Relaxed structures: Zr2GaC

Films of Zr2GaC were cut with (10-10) or (11-20) faces. Each has the bulk's composition, and bare surfaces. Indices refer to the conventional cell of the ordered crystal (P63/mmc). The in-plane lattice was held at the bulk's, and all atoms relaxed.

Zr2GaC (P63/mmc), relaxed in PBEsol (GPAW):
{"group": "P6_3/mmc", "cell": {"a": 3.294, "c": 14.114}, "sites": [["C", "2a", 0, 0, 0], ["Ga", "2c", "1/3", "2/3", 0.25], ["Zr", "4f", "1/3", "2/3", 0.5887]]}

The (10-10) surface of Zr2GaC (P63/mmc), 14.3 Å film, relaxed in PBEsol (GPAW):
40
Lattice="3.2939 0 0 0 14.1134 0 0 0 26.3118" pbc="T T F"
Zr 0 8.715 6.718
Zr 0 12.455 6.718
Ga 0 3.528 6.999
C 1.647 7.432 7.377
C 1.647 13.738 7.377
Zr 0 0.999 8.267
Zr 0 6.057 8.267
Ga 0 10.585 8.81
Ga 1.647 3.528 9.313
Zr 1.647 8.392 9.47
Zr 1.647 12.778 9.47
C 0 7.071 10.316
C 0 14.099 10.316
Zr 1.647 1.249 11.198
Zr 1.647 5.808 11.198
Ga 1.647 10.585 11.348
Ga 0 3.528 12.155
Zr 0 8.311 12.242
Zr 0 12.859 12.242
C 1.647 0 13.156
C 1.647 7.057 13.156
Zr 0 1.254 14.07
Zr 0 5.803 14.07
Ga 0 10.585 14.157
Ga 1.647 3.528 14.964
Zr 1.647 8.305 15.114
Zr 1.647 12.865 15.114
C 0 0.014 15.996
C 0 7.043 15.996
Zr 1.647 1.336 16.842
Zr 1.647 5.721 16.842
Ga 1.647 10.585 16.999
Ga 0 3.528 17.501
Zr 0 8.056 18.045
Zr 0 13.114 18.045
C 1.647 0.376 18.935
C 1.647 6.681 18.935
Ga 0 10.585 19.312
Zr 0 1.658 19.593
Zr 0 5.399 19.593

The (11-20) surface of Zr2GaC (P63/mmc), 8.2 Å film, relaxed in PBEsol (GPAW):
40
Lattice="14.1134 0 0 0 5.7053 0 0 0 19.5876" pbc="T T F"
Zr 1.202 1.062 6.558
Zr 5.855 1.062 6.558
C 0 2.853 6.623
C 7.057 2.853 6.623
Zr 8.258 4.643 6.558
Zr 12.912 4.643 6.558
Ga 10.585 0.344 7.392
Ga 3.528 5.361 7.392
Ga 3.528 2.119 7.936
Ga 10.585 3.587 7.936
C 0 0 8.097
C 7.057 0 8.097
Zr 8.309 1.901 8.146
Zr 12.861 1.901 8.146
Zr 1.252 3.804 8.146
Zr 5.804 3.804 8.146
Zr 1.312 0.922 9.794
Zr 5.745 0.922 9.794
Ga 10.585 1.412 9.794
C 0 2.853 9.794
C 7.057 2.853 9.794
Ga 3.528 4.293 9.794
Zr 8.369 4.783 9.794
Zr 12.801 4.783 9.794
Zr 8.309 1.901 11.442
Zr 12.861 1.901 11.442
Zr 1.252 3.804 11.442
Zr 5.804 3.804 11.442
C 0 0 11.49
C 7.057 0 11.49
Ga 3.528 2.119 11.651
Ga 10.585 3.587 11.651
Ga 10.585 0.344 12.196
Ga 3.528 5.361 12.196
Zr 1.202 1.062 13.03
Zr 5.855 1.062 13.03
C 0 2.853 12.965
C 7.057 2.853 12.965
Zr 8.258 4.643 13.03
Zr 12.912 4.643 13.03
